Relaxed point defects in FAgBaS (P4/nmm)

Each is one defect in a periodic cell, named by the atoms that it adds and removes. Nearby atoms may have rearranged, and its site needn't be the most stable one. Unless it was free, the lattice is the bulk crystal's, which may come from another functional.

O in place of one F atom (Ag16Ba16F15OS16, charge -1), loosely relaxed in r2SCAN+rVV10:
64
Lattice="-8.4418 -8.4418 0 8.4418 -8.4418 0 0 -8.4418 9.2826" pbc="T T T"
F 0.989 -13.656 0.001
F -5.282 -11.617 0.031
F -1.06 -11.608 0.002
F 3.16 -11.599 0.03
F -3.104 -9.562 0.002
F 1.054 -9.498 0
F 5.274 -9.497 0.001
O -5.279 -7.389 0.002
F 3.161 -7.386 0.002
F 1.054 -5.278 0
F 5.274 -5.278 0.002
F -3.105 -5.214 0
F -1.059 -3.166 0.001
F 0.991 -1.119 0.001
Ba 1.128 -15.829 1.485
Ba -3.245 -7.388 1.481
Ba -3.163 -11.613 1.575
Ba 1.043 -11.602 1.576
Ba 5.279 -11.604 1.574
Ba 1.035 -7.388 1.561
Ba 5.286 -7.388 1.561
Ba 1.041 -3.174 1.576
S -1.062 -17.942 3.006
S -5.28 -13.734 3.001
S -1.064 -13.717 3.008
S 3.159 -13.686 3.04
S -5.281 -9.531 3.039
S -1.059 -9.499 3.006
S 3.16 -9.483 3.001
S -1.058 -5.277 3.007
Ag -1.053 -20.052 4.645
Ag 1.051 -17.931 4.63
Ag -1.03 -15.831 4.618
Ag 3.165 -15.826 4.625
Ag -7.382 -13.718 4.647
Ag -3.177 -13.719 4.646
Ag 1.046 -13.725 4.631
Ag 5.277 -13.725 4.629
Ag -1.059 -11.608 4.644
Ag -3.167 -9.49 4.629
Ag 1.056 -9.503 4.647
Ag 5.268 -9.503 4.646
Ag -1.082 -7.388 4.623
Ag -5.276 -15.834 4.669
Ag -5.276 -11.633 4.672
Ag 3.165 -11.585 4.672
S -3.129 -15.827 6.246
S 1.02 -7.387 6.247
S 1.053 -20.047 6.278
S 1.07 -15.828 6.283
S 5.261 -15.829 6.284
S -3.163 -11.606 6.277
S 1.052 -11.611 6.278
S 5.279 -11.613 6.278
Ba -1.064 -22.152 7.708
Ba 3.165 -17.954 7.725
Ba -1.053 -17.946 7.708
Ba -1.051 -13.711 7.709
Ba 3.166 -13.703 7.724
Ba -1.062 -9.505 7.71
Ba -5.276 -17.865 7.799
Ba -5.278 -13.797 7.801
F -1.048 -15.828 9.252
F 7.374 -15.827 9.255
